Relaxed surfaces of MgV2O6 (Pbca)

Miller indices refer to the conventional cell with roughly a = 18.7 Å, b = 9.0 Å, c = 5.8 Å. A slab's termination, or an adsorbate's site, needn't be the most stable one. Unless it was free, the lattice is the bulk crystal's, which may come from another functional.

A (210) slab (16 Mg, 96 O and 32 V atoms), relaxed in r2SCAN+U:
144
Lattice="5.7592 0 0 0 25.9192 0 0 0 29.0191" pbc="T T F"
O 5.529 0.783 7.374
O 1.86 7.101 7.369
O 3.11 13.743 7.374
O 1.02 20.061 7.369
O 3.724 2.426 8.648
O 4.914 15.385 8.648
V 5.316 1.579 8.717
V 1.694 7.954 8.685
O 0.156 8.884 8.663
V 3.323 14.539 8.717
V 1.185 20.913 8.685
O 2.724 21.844 8.663
O 3.091 9.083 8.828
O 5.548 22.042 8.828
O 0.908 2.746 8.979
O 1.971 15.705 8.979
V 4.564 9.144 9.744
V 4.075 22.103 9.744
V 2.454 2.72 9.803
V 0.426 15.68 9.803
O 5.194 0.469 10.029
O 1.774 6.909 10.05
O 3.445 13.429 10.029
O 1.106 19.868 10.05
O 4.684 10.621 10.491
O 3.954 23.58 10.491
O 2.763 4.144 10.595
O 0.116 17.103 10.595
O 2.389 1.356 10.832
O 4.567 7.801 10.803
O 0.491 14.316 10.832
O 4.071 20.761 10.803
Mg 3.407 6.068 10.902
Mg 5.1 12.58 10.859
Mg 5.232 19.027 10.902
Mg 3.538 25.539 10.859
O 5.289 5.313 11.509
O 1.205 11.841 11.532
O 3.349 18.273 11.509
O 1.674 24.801 11.532
Mg 0.59 0.697 11.748
Mg 0.585 7.148 11.749
Mg 2.289 13.656 11.748
Mg 2.294 20.107 11.749
O 1.247 9.09 11.792
O 1.632 22.049 11.792
O 5.563 2.6 11.872
O 3.076 15.56 11.872
V 5.365 4.041 12.615
V 1.207 10.522 12.579
O 4.064 12.757 12.599
V 3.274 17.001 12.615
V 1.672 23.481 12.579
O 4.575 25.717 12.599
O 2.395 6.328 12.656
O 0.484 19.288 12.656
O 3.849 4.097 13.534
O 4.79 17.056 13.534
O 2.61 10.643 13.647
O 5.498 10.574 13.563
O 3.141 23.534 13.563
O 0.27 23.603 13.647
O 1.26 0.694 13.708
O 0.963 4.248 13.723
O 5.526 7.154 13.666
O 1.62 13.654 13.708
O 1.917 17.207 13.723
O 3.113 20.113 13.666
V 4.083 11.597 13.818
V 4.556 24.557 13.818
V 2.477 5.151 13.859
V 0.403 18.111 13.859
V 1.203 1.362 15.201
V 5.356 7.808 15.16
V 1.676 14.322 15.201
V 3.282 20.768 15.16
O 3.843 8.712 15.296
O 4.14 12.265 15.312
O 4.796 21.671 15.296
O 4.499 25.225 15.312
O 5.489 2.316 15.372
O 2.646 5.806 15.353
O 3.149 15.276 15.372
O 0.234 18.765 15.353
O 2.618 2.385 15.456
O 0.969 8.863 15.485
O 0.261 15.345 15.456
O 1.91 21.823 15.485
O 1.184 0.202 16.42
V 4.087 2.438 16.441
O 5.275 6.632 16.363
V 2.486 8.918 16.404
O 1.695 13.162 16.42
V 4.552 15.397 16.441
O 3.364 19.591 16.363
V 0.394 21.878 16.404
O 2.684 10.359 17.147
O 0.196 23.319 17.147
O 4.127 3.87 17.227
O 4.512 16.83 17.227
Mg 3.465 5.812 17.271
Mg 3.47 12.263 17.271
Mg 5.174 18.772 17.271
Mg 5.169 25.222 17.271
O 4.085 1.118 17.487
O 2.41 7.646 17.51
O 4.554 14.078 17.487
O 0.47 20.606 17.51
Mg 0.527 6.892 18.117
Mg 2.352 19.852 18.117
Mg 2.221 0.38 18.16
O 1.688 5.158 18.216
O 5.269 11.603 18.188
Mg 0.659 13.34 18.16
O 1.192 18.118 18.216
O 3.37 24.563 18.188
O 5.643 8.816 18.424
O 2.996 21.775 18.424
O 1.805 2.339 18.528
O 1.075 15.299 18.528
O 4.653 6.051 18.969
O 2.314 12.491 18.991
O 3.986 19.011 18.969
O 0.566 25.45 18.991
V 5.333 10.24 19.217
V 3.306 23.199 19.217
V 1.684 3.816 19.275
V 1.195 16.775 19.275
O 3.788 10.214 20.04
O 4.851 23.174 20.04
O 0.211 3.877 20.191
O 2.669 16.837 20.191
V 4.574 5.006 20.335
V 2.436 11.38 20.303
V 4.065 17.966 20.335
V 0.444 24.34 20.303
O 3.036 4.076 20.356
O 0.845 10.534 20.371
O 5.603 17.035 20.356
O 2.035 23.493 20.371
O 2.649 12.176 21.645
O 0.23 25.136 21.645
O 4.739 5.858 21.651
O 3.899 18.818 21.651

A (001) slab (32 Mg, 192 O and 64 V atoms), relaxed in r2SCAN+U with the first 104 atoms held:
288
Lattice="17.9857 0 0 0 18.6633 0 0 0 26.0783" pbc="T T F"
O 6.651 3.625 10.919
O 15.644 3.625 10.919
O 2.155 5.706 10.919
O 11.148 5.706 10.919
Mg 1.466 2.348 11.376
Mg 10.459 2.348 11.376
Mg 5.962 6.984 11.376
Mg 14.955 6.984 11.376
O 1.521 12.762 11.561
O 10.513 12.762 11.561
O 6.017 15.233 11.561
O 15.01 15.233 11.561
V 5.923 13.557 11.659
V 14.915 13.557 11.659
V 1.426 14.438 11.659
V 10.419 14.438 11.659
O 6.764 10.38 11.805
O 15.757 10.38 11.805
O 4.372 13.04 11.811
O 13.364 13.04 11.811
O 8.868 14.955 11.811
O 17.861 14.955 11.811
O 2.267 17.615 11.805
O 11.26 17.615 11.805
O 0.125 3.708 12.146
O 9.118 3.708 12.146
O 4.621 5.623 12.146
O 13.614 5.623 12.146
O 6.725 1.048 12.153
O 15.718 1.048 12.153
O 2.229 8.284 12.153
O 11.222 8.284 12.153
V 7.567 4.226 12.299
V 16.56 4.226 12.299
V 3.07 5.106 12.299
V 12.063 5.106 12.299
O 2.976 3.43 12.397
O 11.969 3.43 12.397
O 7.472 5.902 12.397
O 16.465 5.902 12.397
Mg 3.03 11.68 12.582
Mg 12.023 11.68 12.582
Mg 7.527 16.315 12.582
Mg 16.52 16.315 12.582
O 6.838 12.957 13.039
O 15.831 12.957 13.039
O 2.342 15.038 13.039
O 11.334 15.038 13.039
O 1.559 1.249 13.204
O 10.552 1.249 13.204
O 6.055 8.083 13.204
O 15.048 8.083 13.204
V 5.935 9.758 13.236
V 14.928 9.758 13.236
O 4.377 10.273 13.213
O 13.37 10.273 13.213
O 8.873 17.722 13.213
O 17.866 17.722 13.213
V 1.438 18.237 13.236
V 10.431 18.237 13.236
V 5.935 0.427 13.602
V 14.928 0.427 13.602
O 4.377 0.942 13.625
O 13.37 0.942 13.625
O 8.873 8.39 13.625
O 17.866 8.39 13.625
V 1.438 8.905 13.602
V 10.431 8.905 13.602
O 1.559 10.581 13.634
O 10.552 10.581 13.634
O 6.055 17.414 13.634
O 15.048 17.414 13.634
O 6.838 3.625 13.798
O 15.831 3.625 13.798
O 2.342 5.706 13.798
O 11.334 5.706 13.798
Mg 3.03 2.348 14.256
Mg 12.023 2.348 14.256
Mg 7.527 6.984 14.256
Mg 16.52 6.984 14.256
O 2.976 12.762 14.441
O 11.969 12.762 14.441
O 7.472 15.233 14.441
O 16.465 15.233 14.441
V 7.567 13.557 14.538
V 16.56 13.557 14.538
V 3.07 14.438 14.538
V 12.063 14.438 14.538
O 6.725 10.38 14.685
O 15.718 10.38 14.685
O 0.125 13.04 14.691
O 9.118 13.04 14.691
O 4.621 14.955 14.691
O 13.614 14.955 14.691
O 2.229 17.615 14.685
O 11.222 17.615 14.685
O 6.764 1.048 15.032
O 15.757 1.048 15.032
O 4.372 3.708 15.026
O 13.364 3.708 15.026
O 8.868 5.623 15.026
O 17.861 5.623 15.026
O 2.267 8.284 15.032
O 11.26 8.284 15.032
O 6.494 0.336 6.42
O 11.11 8.552 6.363
O 14.826 0.606 6.458
O 1.636 8.038 6.564
O 13.592 9.864 7.034
O 9.184 18.228 6.965
O 2.093 14.916 7.342
O 5.592 12.77 7.391
O 6.822 7.687 7.53
O 16.088 8.754 7.508
V 11.813 9.332 7.542
O 16.008 11.753 7.473
O 11.332 16.154 7.475
O 17.498 0.099 7.559
O 11.77 0.451 7.623
V 15.161 10.124 7.615
V 10.706 17.825 7.64
V 7.412 18.433 7.578
O 1.74 1.588 7.7
V 2.482 8.767 7.684
V 15.633 18.658 7.667
O 4.301 8.358 7.774
O 2.091 10.377 7.772
O 10.952 10.693 7.879
O 15.2 17.095 7.928
O 6.777 4.124 8.093
O 2.422 5.1 8.09
O 11.599 5.316 8.099
Mg 7.55 5.959 8.076
O 16.186 14.425 8.111
O 6.849 16.957 8.066
O 16.102 3.922 8.157
Mg 2.769 3.126 8.401
V 0.811 0.545 8.547
O 11.132 13.325 8.5
Mg 16.407 7.014 8.637
V 16.581 12.984 8.623
Mg 12.103 2.275 8.7
V 5.767 8.232 8.656
O 0.43 13.047 8.75
V 1.94 14.084 8.661
V 11.779 14.825 8.669
V 5.027 13.226 8.789
O 6.158 9.977 8.878
O 3.142 12.82 8.877
O 13.418 14.726 8.916
O 4.974 14.877 8.857
O 1.768 17.79 8.899
O 13.601 3.428 8.952
O 9.1 5.654 9.011
O 0 5.998 8.986
O 7.179 0.821 9.077
O 11.701 8.387 9.112
O 4.441 3.533 9.241
O 15.332 0.866 9.301
V 15.026 4.254 9.298
V 10.621 4.986 9.315
O 14.915 10.242 9.308
O 10.366 17.748 9.319
V 1.377 5.155 9.377
O 2.046 8.203 9.38
Mg 1.583 11.365 9.432
O 10.599 3.233 9.527
V 5.872 4.328 9.45
O 14.981 6.022 9.515
O 5.884 6.146 9.475
Mg 10.574 11.64 9.59
Mg 14.683 16.119 9.586
O 1.269 3.453 9.69
Mg 5.974 16.355 9.734
O 17.749 10.56 9.826
O 8.822 10.587 9.906
O 13.243 17.437 9.94
O 4.456 17.661 10.004
O 6.308 12.846 10.082
O 1.988 15.125 10.109
O 0.005 0.975 10.193
O 7.272 8.226 10.224
V 7.346 9.929 10.216
O 15.752 12.881 10.19
O 11.098 15.258 10.245
V 2.923 18.159 10.248
O 2.789 1.152 10.284
O 16.491 8.151 10.346
V 16.349 9.806 10.306
V 11.824 18.191 10.3
O 12.027 1.177 10.413
O 4.598 8.264 10.491
V 16.32 0.462 10.62
V 7.61 0.413 10.718
V 2.992 8.792 10.691
V 12.112 8.895 10.724
O 2.868 10.473 10.713
O 16.276 17.472 10.722
O 11.898 10.587 10.764
O 7.401 17.401 10.831
O 9.167 0.865 10.922
O 13.683 8.486 10.932
O 1.476 3.411 15.143
O 10.515 3.433 15.188
V 5.929 4.202 15.194
V 14.922 4.186 15.194
V 1.427 5.113 15.182
V 10.425 5.14 15.187
O 6.002 5.891 15.169
O 15.001 5.882 15.201
Mg 10.435 11.649 15.343
Mg 1.431 11.575 15.446
Mg 5.953 16.331 15.444
Mg 14.941 16.331 15.419
O 6.665 12.978 15.911
O 15.562 13.002 15.901
O 1.859 15.048 15.865
O 13.763 17.866 15.933
O 11.217 14.917 15.993
Mg 0.785 16.922 16.018
O 0.275 0.689 16.101
O 11.946 1.293 16.128
O 2.992 1.379 16.146
O 7.508 8.006 16.095
O 16.407 8.017 16.11
O 9.258 10.32 16.148
O 4.717 17.771 16.149
V 3.17 18.334 16.147
V 12.163 18.271 16.059
O 9.206 0.666 16.249
O 4.749 8.484 16.16
O 13.634 8.647 16.212
V 16.514 9.733 16.164
V 7.645 9.754 16.168
O 0.091 10.308 16.184
O 16.772 17.243 16.244
V 16.67 0.285 16.337
V 7.61 0.309 16.421
V 3.194 8.881 16.399
V 12.068 9.105 16.389
O 3.052 10.576 16.435
O 12.186 10.845 16.514
O 7.46 17.287 16.579
Mg 10.274 2.243 16.713
Mg 1.326 2.268 16.726
O 15.591 3.604 16.711
O 6.612 3.698 16.722
O 2.136 5.593 16.703
O 11.092 5.69 16.708
Mg 14.751 7.104 16.713
Mg 5.954 7.051 16.771
Mg 14.026 11.464 17.11
O 5.917 15.251 17.178
O 14.866 15.334 17.176
O 1.753 12.596 17.258
O 2.188 17.615 17.275
O 15.582 10.343 17.411
V 1.206 14.197 17.401
O 6.866 10.296 17.465
V 6.221 13.605 17.544
V 15.64 13.935 17.459
O 11.585 17.483 17.466
O 17.42 14.269 17.616
V 11.131 15.714 17.645
O 16.147 0.969 17.818
O 11.549 8.333 17.835
Mg 3.45 11.84 17.795
O 7.08 1.107 17.86
O 2.686 8.145 17.883
Mg 7.735 15.796 17.89
O 0.101 3.001 18.001
O 9.113 3.058 18.007
O 4.698 6.181 17.97
O 13.562 6.349 18.017
V 16.42 2.8 18.097
V 7.443 2.902 18.118
V 3.034 6.338 18.103
V 11.89 6.524 18.098
O 4.912 12.837 18.299
O 14.689 12.918 18.347
O 9.586 15.758 18.258
O 7.55 13.817 18.484
O 1.891 14.845 18.661
O 12.087 14.962 18.657
O 15.876 3.274 19.499
O 6.917 3.411 19.517
O 2.528 5.806 19.5
O 11.346 6.027 19.493

A (100) slab (8 Mg, 48 O and 16 V atoms), relaxed in r2SCAN+U:
72
Lattice="5.7592 0 0 0 8.9928 0 0 0 35.3046" pbc="T T F"
O 1.877 6.338 7.207
O 4.757 7.151 7.207
O 3.971 4.546 7.585
O 1.091 8.943 7.585
V 3.511 6.037 7.835
V 0.631 7.452 7.835
O 3.483 6.319 9.565
O 0.603 7.17 9.565
Mg 5.098 6.159 10.72
Mg 2.218 7.331 10.72
O 0.002 2.129 11.871
O 2.882 2.367 11.871
O 4.519 4.605 11.941
O 1.156 5.996 11.856
O 4.036 7.494 11.856
O 1.639 8.884 11.941
V 1.507 1.438 12.48
V 4.386 3.059 12.48
V 1.154 5.919 13.529
V 4.034 7.571 13.529
O 4.064 0.133 14.031
O 1.185 4.363 14.031
O 5.452 6.706 14.125
O 2.573 6.783 14.125
O 1.547 1.547 14.162
O 4.426 2.95 14.162
Mg 3.342 1.501 15.323
Mg 0.462 2.995 15.323
O 5.208 1.519 16.404
O 2.329 2.977 16.404
O 3.82 6.669 16.632
O 0.94 6.821 16.632
O 2.567 0.132 16.697
O 5.446 4.365 16.697
V 5.31 5.914 17.223
V 2.43 7.575 17.223
V 5.31 1.418 18.082
V 2.43 3.078 18.082
O 2.567 4.628 18.608
O 5.446 8.861 18.608
O 3.82 2.172 18.673
O 0.94 2.324 18.673
O 5.208 6.015 18.901
O 2.329 7.474 18.901
Mg 3.342 5.998 19.982
Mg 0.462 7.491 19.982
O 1.547 6.043 21.142
O 4.426 7.446 21.142
O 5.452 2.21 21.179
O 2.573 2.287 21.179
O 4.064 4.63 21.274
O 1.185 8.86 21.274
V 1.154 1.422 21.776
V 4.034 3.074 21.776
V 1.507 5.934 22.825
V 4.386 7.555 22.825
O 4.519 0.109 23.364
O 1.156 1.499 23.449
O 4.036 2.997 23.449
O 1.639 4.387 23.364
O 0.002 6.626 23.434
O 2.882 6.864 23.434
Mg 5.098 1.662 24.585
Mg 2.218 2.834 24.585
O 3.483 1.823 25.74
O 0.603 2.673 25.74
V 3.511 1.541 27.47
V 0.631 2.956 27.47
O 3.971 0.05 27.719
O 1.091 4.447 27.719
O 1.877 1.842 28.098
O 4.757 2.655 28.098

A (010) slab (16 Mg, 96 O and 32 V atoms), relaxed in r2SCAN+U:
144
Lattice="5.7592 0 0 0 18.6633 0 0 0 32.7954" pbc="T T F"
O 1.268 0.669 7.168
O 1.612 10.001 7.168
O 5.361 3.829 7.326
O 3.278 13.161 7.326
V 1.073 0.374 8.701
V 1.806 9.706 8.701
V 5.23 4.228 8.843
V 3.408 13.56 8.843
O 5.142 5.947 8.992
O 1.87 8.001 8.969
O 3.497 15.279 8.992
O 1.01 17.333 8.969
O 5.263 1.053 9.254
O 3.375 10.385 9.254
Mg 3.499 6.975 9.412
Mg 5.14 16.307 9.412
O 3.681 3.603 9.509
O 4.958 12.934 9.509
O 2.426 1.076 9.656
O 0.454 10.408 9.656
O 0.844 3.574 9.793
O 2.036 12.906 9.793
V 3.958 0.586 10.326
O 4.682 8.215 10.335
V 4.681 9.918 10.326
O 3.956 17.547 10.335
O 2.304 5.815 10.431
Mg 0.603 6.999 10.413
O 0.576 15.146 10.431
Mg 2.277 16.33 10.413
V 2.346 4.114 10.504
V 0.534 13.445 10.504
O 4.144 1.168 11.847
O 5.516 5.685 11.804
O 1.307 8.357 11.794
O 4.495 10.5 11.847
O 3.122 15.016 11.804
O 1.573 17.688 11.794
O 2.566 3.617 12.05
O 0.314 12.949 12.05
V 5.405 5.131 13.345
V 1.249 8.872 13.347
V 3.234 14.462 13.345
V 1.63 18.204 13.347
Mg 3.476 2.351 13.363
O 5.316 3.453 13.416
Mg 5.162 11.683 13.363
O 3.323 12.785 13.416
O 1.671 1.215 13.465
O 1.209 10.547 13.465
O 3.903 5.707 14.083
O 5.527 8.262 14.094
O 4.736 15.039 14.083
O 3.112 17.593 14.094
O 2.664 8.251 14.201
O 0.215 17.583 14.201
O 1.037 5.714 14.259
O 1.843 15.046 14.259
O 4.551 1.229 14.794
O 4.088 10.56 14.794
Mg 0.6 2.344 14.912
O 2.444 3.427 14.89
Mg 2.28 11.676 14.912
O 0.435 12.758 14.89
V 2.527 5.104 14.996
V 4.121 8.886 14.959
V 0.353 14.436 14.996
V 4.518 18.217 14.959
O 5.565 3.707 16.249
O 3.073 13.038 16.249
O 1.264 0.941 16.272
O 1.616 10.273 16.272
O 2.686 5.625 16.546
O 4.143 8.391 16.524
O 0.194 14.957 16.546
O 4.495 17.722 16.524
V 1.241 0.446 17.837
V 5.407 4.228 17.8
V 1.639 9.778 17.837
V 3.232 13.559 17.8
O 5.324 5.905 17.905
Mg 3.48 6.987 17.883
O 3.315 15.237 17.905
Mg 5.159 16.319 17.883
O 1.671 8.103 18.001
O 1.208 17.435 18.001
O 3.916 3.618 18.537
O 4.722 12.949 18.537
O 5.544 1.08 18.594
O 3.095 10.412 18.594
O 2.647 1.07 18.701
O 1.023 3.624 18.713
O 0.233 10.402 18.701
O 1.856 12.956 18.713
O 4.55 8.117 19.33
O 4.088 17.448 19.33
V 4.129 0.459 19.448
O 2.436 5.878 19.38
Mg 0.597 6.981 19.432
V 4.51 9.791 19.448
O 0.443 15.21 19.38
Mg 2.283 16.312 19.432
V 2.526 4.201 19.451
V 0.354 13.533 19.451
O 5.445 5.714 20.746
O 3.194 15.046 20.746
O 1.264 8.164 20.948
O 1.615 17.495 20.948
O 4.186 0.975 21.001
O 2.637 3.647 20.991
O 4.452 10.306 21.001
O 0.243 12.978 20.991
V 5.226 5.218 22.292
V 3.413 14.55 22.292
Mg 3.483 2.333 22.383
O 5.184 3.517 22.364
Mg 5.156 11.665 22.383
O 3.455 12.849 22.364
O 1.803 1.116 22.46
V 1.079 8.746 22.469
O 1.077 10.448 22.46
V 1.801 18.077 22.469
O 3.723 5.757 23.003
O 4.915 15.089 23.003
O 5.305 8.256 23.139
O 3.334 17.587 23.139
O 0.802 5.729 23.287
O 2.078 15.06 23.287
Mg 0.619 2.356 23.383
Mg 2.26 11.688 23.383
O 2.384 8.278 23.542
O 0.496 17.61 23.542
O 4.75 1.331 23.826
O 2.262 3.384 23.804
O 3.889 10.662 23.826
O 0.617 12.716 23.804
V 2.351 5.103 23.952
V 0.529 14.435 23.952
V 3.953 8.957 24.094
V 4.686 18.289 24.094
O 2.481 5.503 25.469
O 0.398 14.834 25.469
O 4.147 8.662 25.628
O 4.491 17.994 25.628

A (301) slab (24 Mg, 144 O and 48 V atoms), relaxed in r2SCAN+U with the first 78 atoms held:
216
Lattice="8.9928 0 0 0 25.4329 0 0 0 27.4177" pbc="T T F"
O 1.559 14.465 11.546
Mg 3.03 15.986 11.52
O 1.521 17.473 11.506
O 7.434 10.968 11.646
O 7.472 7.959 11.685
Mg 5.962 9.447 11.671
O 4.372 17.508 11.879
O 8.873 23.904 11.861
O 2.155 20.096 12.024
O 6.055 23.392 11.962
O 1.521 4.189 12.119
O 4.372 4.564 12.125
V 5.923 17.991 12.118
O 4.616 10.907 12.164
O 6.725 13.603 12.18
V 1.438 24.266 12.228
O 6.725 0.651 12.435
V 3.058 11.301 12.497
V 5.923 4.84 12.588
O 2.342 6.864 12.581
Mg 5.962 21.344 12.556
Mg 1.466 2.133 12.749
O 6.838 16.613 12.723
V 1.426 18.637 12.716
V 7.554 12.176 12.808
O 2.229 22.826 12.869
O 2.229 9.873 13.124
O 0.12 12.569 13.141
V 5.935 24.643 13.077
V 1.426 5.486 13.186
O 8.868 18.913 13.18
O 6.017 19.287 13.185
O 1.559 0.085 13.343
O 6.651 3.381 13.28
O 8.868 5.969 13.426
O 4.377 25.006 13.443
Mg 1.466 14.03 13.633
O 2.976 15.517 13.619
O 2.937 12.509 13.659
O 6.017 6.003 13.798
Mg 7.527 7.49 13.784
O 6.055 9.012 13.759
O 0.125 15.552 13.992
O 4.616 21.947 13.975
O 2.342 18.14 14.137
O 7.434 21.436 14.075
O 2.976 2.233 14.232
O 0.125 2.608 14.238
V 7.567 16.035 14.231
O 8.873 8.951 14.277
O 6.764 11.647 14.293
V 3.058 22.31 14.341
O 6.764 24.128 14.548
V 1.438 9.345 14.61
V 7.567 2.883 14.701
O 2.155 4.908 14.694
Mg 7.527 19.388 14.669
O 6.651 14.656 14.837
V 3.07 16.681 14.83
Mg 3.03 0.176 14.862
V 5.935 10.22 14.921
O 2.267 20.869 14.983
O 2.267 7.917 15.237
V 7.554 22.687 15.19
V 3.07 3.529 15.299
O 4.377 10.613 15.254
O 4.621 16.957 15.293
O 7.472 17.331 15.298
O 6.838 1.424 15.394
O 4.621 4.013 15.539
O 2.937 23.561 15.456
O 0.12 23.05 15.556
Mg 3.03 12.074 15.746
O 1.521 13.561 15.732
O 1.559 10.553 15.772
O 7.472 4.047 15.911
Mg 5.962 5.534 15.898
O 7.434 7.055 15.872
O 7.241 22.015 6.114
O 2.713 3.176 6.461
O 6.497 9.158 7.004
O 7.327 15.764 7.119
O 3.372 20.639 7.323
O 3.088 23.308 7.478
O 4.308 15.071 7.614
O 0.606 21.938 7.556
V 7.824 21.955 7.573
O 6.245 1.365 7.661
O 6.95 3.949 7.794
O 1.268 7.611 7.877
O 2.249 10.095 7.865
V 2.41 21.924 7.872
V 2.78 2.919 8.014
Mg 4.443 19.131 8.037
O 5.762 17.775 8.097
V 7.112 16.72 8.364
O 7.233 20.437 8.393
O 2.438 1.201 8.503
V 6.111 2.807 8.506
V 7.007 8.953 8.481
Mg 6.174 25.049 8.519
O 7.098 23.228 8.55
V 1.325 9.094 8.659
O 8.581 17.523 8.712
O 4.358 3.303 8.772
Mg 1.445 5.93 8.827
O 8.607 9.812 8.792
O 1.808 4.013 8.922
O 2.223 13.649 8.888
V 3.452 14.958 8.93
O 7.006 7.226 9.01
O 2.637 16.38 9.344
Mg 1.313 17.913 9.527
O 6.117 9.89 9.586
O 6.221 12.929 9.555
O 3.123 19.101 9.551
Mg 7.539 11.396 9.693
O 2.514 21.818 9.691
O 4.658 0.15 9.752
O 6.869 15.529 9.9
V 3.107 0.671 10.031
O 3.072 6.088 10.039
O 8.876 12.804 10.046
O 0.361 19.684 10.031
V 7.731 19.918 10.004
O 7.55 25.302 9.955
O 6.779 2.521 10.178
O 0.224 6.324 10.323
O 2.109 8.701 10.28
V 1.433 13.224 10.385
O 4.37 14.685 10.542
V 7.636 6.721 10.55
V 6.112 14.192 10.57
V 3.109 20.457 10.594
Mg 7.527 23.288 10.551
Mg 3.061 4.059 10.675
O 6.715 18.59 10.658
O 2.204 24.751 10.721
V 7.575 1.206 10.981
V 3.052 7.456 11.049
O 2.282 11.808 11.002
O 7.431 21.281 10.976
O 2.999 1.993 11.094
O 6.774 5.298 11.135
O 4.642 20.793 11.082
O 4.578 7.987 11.33
O 0.125 1.608 11.37
O 8.868 19.912 16.048
O 4.415 13.533 16.087
O 4.351 0.727 16.336
O 2.218 16.223 16.283
O 5.994 19.527 16.323
O 1.562 0.24 16.442
O 6.711 9.712 16.416
V 5.94 14.065 16.369
V 1.417 20.315 16.437
Mg 5.932 17.461 16.743
O 6.789 22.202 16.696
V 5.884 1.064 16.824
O 2.277 2.93 16.76
V 2.881 7.329 16.847
O 4.622 6.835 16.875
V 1.357 14.799 16.867
Mg 1.466 23.666 16.867
V 7.56 8.296 17.033
O 6.884 12.82 17.137
O 8.769 15.197 17.095
O 2.214 18.999 17.24
V 1.262 1.602 17.414
O 8.632 1.836 17.386
O 0.117 8.716 17.372
O 5.921 15.433 17.379
V 5.885 20.849 17.387
O 2.123 5.992 17.518
O 1.443 21.651 17.462
Mg 1.454 10.125 17.725
O 4.335 21.371 17.666
O 6.479 25.135 17.727
O 2.876 11.63 17.832
O 5.869 2.419 17.867
Mg 7.68 3.607 17.891
O 2.772 8.591 17.863
O 6.356 5.14 18.074
O 1.987 14.295 18.407
V 5.541 6.562 18.487
O 6.769 7.871 18.53
O 7.185 17.508 18.496
O 0.385 11.709 18.625
Mg 7.548 15.591 18.59
O 4.635 18.217 18.646
O 0.411 3.997 18.706
V 7.667 12.427 18.758
V 1.986 12.568 18.937
V 2.882 18.713 18.912
O 6.555 20.32 18.915
Mg 2.818 21.905 18.899
O 1.895 23.726 18.867
O 1.76 1.083 19.025
V 1.881 4.8 19.054
O 3.231 3.745 19.32
Mg 4.55 2.39 19.38
V 6.213 18.602 19.403
O 7.725 13.91 19.54
V 6.583 25.03 19.545
O 6.744 11.426 19.553
O 2.043 17.571 19.624
O 4.685 6.449 19.803
O 2.748 20.155 19.757
V 1.169 24.998 19.844
O 5.905 23.645 19.94
O 8.387 25.016 19.862
O 5.621 0.882 20.094
O 1.666 5.756 20.298
O 2.496 12.362 20.414
O 6.28 18.344 20.957
O 1.752 24.938 21.304
